Relaxed structures: Fm-3m Yb(100) on Fd-3m LaPt2(100)

2 cells of Yb(100) on 1 of LaPt2(100), with [010] along [011]; the film is strained by +3.1% and +3.1% in the plane and −5.8% along its normal. The learned potential PET-MAD placed the film on the substrate, for up to three pairs of terminations. DFT then relaxed up to 6 Å on each side of the interface, with the rest of the substrate held and the rest of the film rigid, and the same atoms of each slab alone.

The interface (La6Pt12Yb10), relaxed in r2SCAN+rVV10:
28
Lattice="5.516 0 0 0 5.516 0 0 0 35.84" pbc="T T F"
Pt 1.718 2.746 6.531
La 2.91 0.008 6.84
Pt 5.426 1.399 8.048
Pt 5.442 4.11 8.056
La 2.848 2.764 9.018
Pt 1.368 0.004 9.943
Pt 4.111 5.514 9.971
La 0.047 2.755 10.936
Pt 2.758 1.379 11.92
Pt 2.758 4.137 11.92
La 5.473 5.514 12.909
Pt 4.168 2.757 13.836
Pt 1.381 2.758 13.862
La 2.685 5.515 14.781
Pt 5.507 1.373 15.892
Pt 5.506 4.141 15.892
La 2.992 2.757 16.59
Pt 1.49 5.515 17.795
Yb 4.186 5.514 18.384
Yb 0.712 2.756 18.565
Yb 1.229 5.514 20.684
Yb 3.706 2.756 20.786
Yb 1.089 2.755 23.125
Yb 3.847 5.513 23.125
Yb 3.85 2.752 25.851
Yb 1.092 5.51 25.851
Yb 1.099 2.75 28.553
Yb 3.857 5.508 28.553

The strained slab of Fm-3m Yb(100) alone (Yb10), relaxed in r2SCAN+rVV10:
10
Lattice="5.516 0 0 0 5.516 0 0 0 24" pbc="T T F"
Yb 1.166 2.75 7.142
Yb 3.924 5.508 7.142
Yb 3.923 2.75 9.58
Yb 1.165 5.508 9.58
Yb 1.165 2.751 12.029
Yb 3.923 5.509 12.029
Yb 3.926 2.747 14.754
Yb 1.168 5.505 14.754
Yb 1.175 2.745 17.457
Yb 3.933 5.503 17.457

The interface (La6Pt12Yb10), relaxed in r2SCAN+rVV10:
28
Lattice="5.516 0 0 0 5.516 0 0 0 38.4" pbc="T T F"
La 5.508 0.01 7.329
Pt 1.435 2.755 8.278
Pt 4.078 2.763 8.275
La 2.753 0.004 9.226
Pt 5.51 1.363 10.145
Pt 0 4.152 10.148
La 2.759 2.763 11.163
Pt 1.385 0.001 12.121
Pt 4.141 0 12.129
La 5.511 2.758 13.123
Pt 2.758 1.384 14.05
Pt 2.758 4.136 14.052
La 5.512 0.001 15.072
Pt 1.392 2.758 15.989
Pt 4.091 2.758 16.017
La 2.751 0.001 17.095
Pt 5.504 1.419 17.91
Pt 5.504 4.099 17.909
Yb 2.484 2.758 19.137
Yb 5.3 0 20.161
Yb 2.525 0.001 22.14
Yb 5.273 2.758 22.069
Yb 5.274 0 24.457
Yb 2.516 2.758 24.457
Yb 5.277 2.755 27.183
Yb 2.519 5.513 27.183
Yb 2.526 2.753 29.885
Yb 5.284 5.511 29.885

The interface (La6Pt12Yb10), relaxed in r2SCAN+rVV10:
28
Lattice="5.516 0 0 0 5.516 0 0 0 38.4" pbc="T T F"
Pt 1.449 2.758 7.58
Pt 4.07 2.756 7.578
La 2.767 0.006 7.87
Pt 0.001 1.368 9.399
Pt 0.003 4.144 9.405
La 2.758 2.76 10.229
Pt 1.393 0.001 11.285
Pt 4.134 5.514 11.292
La 0 2.758 12.246
Pt 2.777 1.374 13.237
Pt 2.775 4.141 13.238
La 0.062 0 14.212
Pt 1.309 2.757 15.121
Pt 4.106 2.757 15.21
La 2.887 5.515 16.092
Pt 5.501 1.353 17.269
Pt 5.501 4.16 17.27
La 2.481 2.756 17.816
Yb 1.456 5.513 19.62
Yb 4.872 2.755 19.774
Yb 1.864 2.754 22.085
Yb 4.461 5.512 22.118
Yb 4.537 2.753 24.489
Yb 1.779 5.511 24.489
Yb 1.782 2.75 27.214
Yb 4.54 5.508 27.214
Yb 4.547 2.748 29.916
Yb 1.789 5.506 29.916
